Relaxed structures: P63/mmc Mg(10-10) on Cmcm Fe3Al2Si4(001)

4 cells of Mg(10-10) on 3 of Fe3Al2Si4(001), with [1-210] along [1-10]; the film is strained by +0.6% and −0.7% in the plane and +0.0% along its normal. The learned potential PET-MAD placed the film on the substrate, for up to three pairs of terminations. DFT then relaxed up to 6 Å on each side of the interface, with the rest of the substrate held and the rest of the film rigid, and the same atoms of each slab alone.

The interface (Al18Fe27Mg40Si36), relaxed in r2SCAN+rVV10:
121
Lattice="-1.8103 6.0519 0 -10.862 0 0 0 0 40.32" pbc="T T F"
Si -10.863 2.243 6.668
Si -7.242 2.243 6.668
Si -3.622 2.243 6.668
Si -9.054 4.209 6.657
Si -5.434 4.209 6.657
Si -1.813 4.209 6.657
Al -9.055 0.643 7.508
Al -5.434 0.643 7.508
Al -1.813 0.643 7.508
Fe -10.862 4.214 7.873
Fe -7.242 4.214 7.873
Fe -3.621 4.214 7.873
Si -9.054 5.482 9.033
Si -5.433 5.482 9.033
Si -1.813 5.482 9.033
Fe -10.863 1.758 9.059
Fe -7.242 1.758 9.059
Fe -3.622 1.758 9.059
Si -9.052 3.074 9.075
Si -5.431 3.074 9.075
Si -1.81 3.074 9.075
Fe -10.864 4.232 10.295
Fe -7.243 4.232 10.295
Fe -3.623 4.232 10.295
Al -9.053 0.678 10.429
Al -5.432 0.678 10.429
Al -1.811 0.678 10.429
Si -10.861 2.167 11.408
Si -7.24 2.167 11.408
Si -3.62 2.167 11.408
Si -9.052 3.865 11.662
Si -5.431 3.865 11.662
Si -1.81 3.865 11.662
Al -10.862 5.356 12.621
Al -7.241 5.356 12.621
Al -3.621 5.356 12.621
Fe -9.052 1.812 12.781
Fe -5.431 1.812 12.781
Fe -1.81 1.812 12.781
Si -10.862 0.555 14.018
Si -7.241 0.555 14.018
Si -3.621 0.555 14.018
Si -10.862 2.921 14.018
Si -7.241 2.921 14.018
Si -3.621 2.921 14.018
Fe -9.052 4.272 14.018
Fe -5.431 4.272 14.018
Fe -1.81 4.272 14.018
Fe -9.04 1.818 15.236
Fe -5.421 1.817 15.236
Fe -1.825 1.82 15.242
Al -10.859 5.338 15.416
Al -7.236 5.348 15.427
Al -3.625 5.359 15.437
Si -9.041 3.854 16.392
Si -5.427 3.858 16.411
Si -1.818 3.86 16.395
Si -10.869 2.189 16.65
Si -7.211 2.198 16.674
Si -3.633 2.198 16.7
Al -9.031 0.704 17.544
Al -5.42 0.667 17.598
Al -1.828 0.704 17.614
Fe -10.857 4.242 17.715
Fe -7.239 4.228 17.769
Fe -3.618 4.241 17.754
Fe -10.854 1.789 18.91
Fe -7.145 1.784 18.943
Fe -3.704 1.752 19.017
Si -5.428 5.449 19.049
Si -9.069 5.477 18.999
Si -1.781 5.501 18.981
Si -9.054 3.107 19.119
Si -1.792 3.069 19.198
Si -5.433 3.149 19.665
Al -9.023 0.782 20.191
Fe -3.442 4.279 20.157
Fe -10.895 4.394 20.15
Fe -7.4 4.208 20.282
Al -5.528 0.542 20.385
Al -1.707 0.695 20.368
Mg -3.788 2.027 21.834
Mg -9.872 2.856 21.913
Mg -5.143 4.841 21.924
Mg -6.955 2.289 22.189
Mg -1.838 3.943 22.302
Mg -10.652 5.876 22.551
Mg -7.828 5.202 22.829
Mg -1.106 0.796 23.076
Mg -4.499 3.124 24.633
Mg -3.617 0.095 24.741
Mg -9.458 1.561 24.815
Mg -10.362 4.42 24.928
Mg -6.547 0.785 25.515
Mg -7.386 3.793 25.625
Mg -2.439 5.302 25.631
Mg -1.605 2.298 25.676
Mg -9.019 0.007 27.516
Mg -4.041 1.52 27.516
Mg -9.924 3.033 27.516
Mg -4.946 4.546 27.516
Mg -1.099 0.764 28.423
Mg -6.982 2.277 28.423
Mg -2.004 3.79 28.423
Mg -7.888 5.303 28.423
Mg -3.585 0.009 30.278
Mg -9.469 1.522 30.278
Mg -4.49 3.035 30.278
Mg -10.374 4.548 30.278
Mg -6.529 0.764 31.126
Mg -1.551 2.277 31.126
Mg -7.434 3.79 31.126
Mg -2.456 5.303 31.126
Mg -9.017 0.007 33.053
Mg -4.039 1.52 33.053
Mg -9.922 3.033 33.053
Mg -4.944 4.546 33.053
Mg -1.097 0.763 33.816
Mg -6.98 2.276 33.816
Mg -2.002 3.789 33.816
Mg -7.885 5.302 33.816

The strained slab of P63/mmc Mg(10-10) alone (Mg40), relaxed in r2SCAN+rVV10:
40
Lattice="-1.8103 6.0519 0 -10.862 0 0 0 0 25.6" pbc="T T F"
Mg -8.97 0.016 6.959
Mg -3.992 1.527 6.956
Mg -9.879 3.04 6.958
Mg -4.899 4.553 6.955
Mg -1.053 0.77 7.715
Mg -6.933 2.285 7.714
Mg -1.957 3.797 7.714
Mg -7.838 5.311 7.714
Mg -3.536 0.017 9.645
Mg -9.421 1.53 9.647
Mg -4.443 3.042 9.646
Mg -10.325 4.557 9.645
Mg -6.479 0.773 10.489
Mg -1.5 2.286 10.489
Mg -7.384 3.799 10.489
Mg -2.406 5.312 10.49
Mg -8.971 0.015 12.345
Mg -3.993 1.528 12.345
Mg -9.876 3.041 12.345
Mg -4.898 4.554 12.345
Mg -1.051 0.771 13.252
Mg -6.934 2.284 13.252
Mg -1.956 3.797 13.252
Mg -7.84 5.31 13.252
Mg -3.537 0.017 15.107
Mg -9.421 1.53 15.107
Mg -4.442 3.042 15.107
Mg -10.326 4.556 15.107
Mg -6.481 0.772 15.955
Mg -1.503 2.285 15.955
Mg -7.386 3.797 15.955
Mg -2.408 5.311 15.955
Mg -8.969 0.014 17.882
Mg -3.991 1.527 17.882
Mg -9.874 3.04 17.882
Mg -4.896 4.553 17.882
Mg -1.049 0.77 18.645
Mg -6.932 2.284 18.645
Mg -1.954 3.796 18.645
Mg -7.837 5.309 18.645

The interface (Al18Fe27Mg40Si36), relaxed in r2SCAN+rVV10:
121
Lattice="-1.8103 6.0519 0 -10.862 0 0 0 0 40.96" pbc="T T F"
Si -10.845 2.379 6.741
Si -7.224 2.379 6.741
Si -3.603 2.379 6.741
Al -9.048 0.679 7.422
Al -5.427 0.679 7.422
Al -1.806 0.679 7.422
Fe -10.861 4.289 7.884
Fe -7.241 4.289 7.884
Fe -3.62 4.289 7.884
Si -9.053 3.118 8.848
Si -5.432 3.118 8.848
Si -1.811 3.118 8.848
Si -9.052 5.504 8.878
Si -5.431 5.504 8.878
Si -1.811 5.504 8.878
Fe -10.864 1.771 9.014
Fe -7.244 1.771 9.014
Fe -3.623 1.771 9.014
Al -9.053 0.673 10.345
Al -5.432 0.673 10.345
Al -1.812 0.673 10.345
Fe -10.864 4.229 10.255
Fe -7.243 4.229 10.255
Fe -3.623 4.229 10.255
Si -10.861 2.164 11.33
Si -7.241 2.164 11.33
Si -3.62 2.164 11.33
Si -9.052 3.866 11.598
Si -5.431 3.866 11.598
Si -1.811 3.866 11.598
Al -10.862 5.356 12.556
Al -7.241 5.356 12.556
Al -3.621 5.356 12.556
Fe -9.052 1.812 12.717
Fe -5.431 1.812 12.717
Fe -1.81 1.812 12.717
Si -10.862 0.555 13.953
Si -7.241 0.555 13.953
Si -3.621 0.555 13.953
Si -10.862 2.921 13.953
Si -7.241 2.921 13.953
Si -3.621 2.921 13.953
Fe -9.052 4.272 13.953
Fe -5.431 4.272 13.953
Fe -1.81 4.272 13.953
Fe -9.052 1.812 15.19
Fe -5.431 1.812 15.19
Fe -1.81 1.812 15.19
Al -10.862 5.356 15.351
Al -7.241 5.356 15.351
Al -3.621 5.356 15.351
Si -9.051 3.856 16.304
Si -5.426 3.858 16.306
Si -1.812 3.864 16.315
Si -10.869 2.183 16.589
Si -7.237 2.179 16.586
Si -3.616 2.195 16.615
Al -9.069 0.692 17.543
Al -5.4 0.691 17.543
Al -1.813 0.679 17.572
Fe -7.231 4.24 17.635
Fe -10.862 4.235 17.687
Fe -3.626 4.237 17.718
Fe -10.861 1.78 18.898
Fe -7.229 1.784 18.908
Si -9.044 5.466 18.863
Fe -3.63 1.803 18.984
Si -9.073 3.115 19.015
Si -1.815 3.13 18.999
Si -1.822 5.505 19.045
Si -5.417 3.166 19.088
Si -5.398 5.505 19.065
Fe -7.3 4.287 19.988
Fe -10.943 4.212 20.142
Fe -3.523 4.29 20.197
Al -5.5 0.665 20.348
Al -8.898 0.555 20.352
Al -1.837 0.774 20.447
Si -10.482 2.204 21.146
Si -7.36 2.426 21.215
Si -3.72 2.312 21.374
Mg -5.717 4.609 21.86
Mg -9.065 4.641 21.997
Mg -1.886 5.648 22.205
Mg -1.266 2.937 22.798
Mg -5.729 1.364 23.029
Mg -8.827 1.6 23.412
Mg -2.892 0.673 23.667
Mg -3.823 3.762 23.805
Mg -12.136 4.552 25.314
Mg -0.424 1.417 25.39
Mg -6.333 2.948 25.444
Mg -7.214 5.862 25.432
Mg -9.263 3.645 26.175
Mg -8.32 0.637 26.35
Mg -3.364 2.184 26.39
Mg -4.255 5.229 26.426
Mg -5.861 1.424 28.192
Mg -0.883 2.937 28.192
Mg -6.766 4.45 28.192
Mg -1.788 5.963 28.192
Mg -2.919 0.667 29.099
Mg -8.803 2.18 29.099
Mg -3.824 3.693 29.099
Mg -9.708 5.206 29.099
Mg -0.427 1.426 30.954
Mg -6.311 2.939 30.954
Mg -1.332 4.452 30.954
Mg -7.216 5.965 30.954
Mg -8.35 0.668 31.802
Mg -3.371 2.181 31.802
Mg -9.255 3.694 31.802
Mg -4.276 5.207 31.802
Mg -5.859 1.423 33.729
Mg -0.881 2.936 33.729
Mg -6.764 4.449 33.729
Mg -1.786 5.962 33.729
Mg -2.917 0.667 34.492
Mg -8.8 2.179 34.492
Mg -3.822 3.692 34.492
Mg -9.706 5.205 34.492

The interface (Al18Fe27Mg40Si36), relaxed in r2SCAN+rVV10:
121
Lattice="-1.8103 6.0519 0 -10.862 0 0 0 0 40.32" pbc="T T F"
Al -9.052 0.695 6.638
Al -5.432 0.695 6.638
Al -1.811 0.695 6.638
Fe -10.861 4.319 6.873
Fe -7.24 4.319 6.873
Fe -3.619 4.319 6.873
Si -9.05 3.074 7.657
Si -5.429 3.074 7.657
Si -1.808 3.074 7.657
Si -9.05 5.476 7.907
Si -5.429 5.476 7.907
Si -1.808 5.476 7.907
Fe -10.862 1.764 8.027
Fe -7.241 1.764 8.027
Fe -3.621 1.764 8.027
Fe -10.866 4.233 9.225
Fe -7.245 4.233 9.225
Fe -3.625 4.233 9.225
Al -9.052 0.679 9.373
Al -5.431 0.679 9.373
Al -1.811 0.679 9.373
Si -10.861 2.186 10.304
Si -7.24 2.186 10.304
Si -3.62 2.186 10.304
Si -9.053 3.878 10.568
Si -5.432 3.878 10.568
Si -1.811 3.878 10.568
Al -10.862 5.356 11.535
Al -7.241 5.356 11.535
Al -3.621 5.356 11.535
Fe -9.052 1.812 11.695
Fe -5.431 1.812 11.695
Fe -1.81 1.812 11.695
Si -10.862 0.555 12.932
Si -7.241 0.555 12.932
Si -3.621 0.555 12.932
Si -10.862 2.921 12.932
Si -7.241 2.921 12.932
Si -3.621 2.921 12.932
Fe -9.052 4.272 12.932
Fe -5.431 4.272 12.932
Fe -1.81 4.272 12.932
Fe -9.052 1.812 14.169
Fe -5.431 1.812 14.169
Fe -1.81 1.812 14.169
Al -10.862 5.356 14.329
Al -7.241 5.356 14.329
Al -3.621 5.356 14.329
Si -9.053 3.861 15.271
Si -5.428 3.854 15.27
Si -1.81 3.858 15.278
Si -10.858 2.188 15.575
Si -7.244 2.181 15.565
Si -3.618 2.172 15.562
Al -9.056 0.692 16.546
Al -5.444 0.697 16.539
Al -1.786 0.695 16.54
Fe -7.242 4.239 16.628
Fe -10.859 4.237 16.677
Fe -3.62 4.235 16.662
Si -5.414 5.495 17.841
Fe -7.242 1.778 17.92
Fe -3.61 1.774 17.894
Si -9.066 3.111 17.918
Si -5.41 3.092 17.926
Si -1.806 3.118 17.918
Si -9.062 5.514 17.947
Fe -10.871 1.782 17.953
Si -1.801 5.503 17.975
Fe -7.214 4.247 18.988
Fe -3.605 4.247 19.099
Fe -10.858 4.304 19.121
Al -5.409 0.626 19.484
Al -1.813 0.59 19.468
Al -9.075 0.708 19.471
Si -3.519 2.293 20.206
Si -11.042 2.388 20.33
Si -7.176 2.389 20.309
Si -8.921 4.322 20.37
Si -5.507 4.637 20.358
Si -1.829 4.43 20.584
Mg -3.406 0.587 22.205
Mg -9.209 2.116 22.207
Mg -10.417 5.196 22.177
Mg -4.183 3.653 22.383
Mg -6.321 1.348 22.703
Mg -7.264 4.402 22.706
Mg -1.338 2.825 22.915
Mg -2.272 5.946 22.92
Mg -8.794 0.625 24.804
Mg -9.718 3.648 24.819
Mg -3.822 2.097 24.864
Mg -4.713 5.178 24.885
Mg -6.77 2.903 25.579
Mg -7.671 5.905 25.595
Mg -0.855 1.378 25.696
Mg -1.776 4.391 25.678
Mg -3.363 0.617 27.539
Mg -9.247 2.13 27.539
Mg -4.268 3.643 27.539
Mg -10.152 5.156 27.539
Mg -6.305 1.373 28.446
Mg -1.326 2.886 28.446
Mg -7.21 4.399 28.446
Mg -2.232 5.912 28.446
Mg -8.791 0.619 30.301
Mg -3.813 2.132 30.301
Mg -9.696 3.645 30.301
Mg -4.718 5.158 30.301
Mg -0.873 1.374 31.149
Mg -6.757 2.887 31.149
Mg -1.778 4.4 31.149
Mg -7.662 5.913 31.149
Mg -3.361 0.617 33.076
Mg -9.245 2.13 33.076
Mg -4.266 3.643 33.076
Mg -10.15 5.155 33.076
Mg -6.303 1.373 33.839
Mg -1.324 2.886 33.839
Mg -7.208 4.399 33.839
Mg -2.229 5.912 33.839
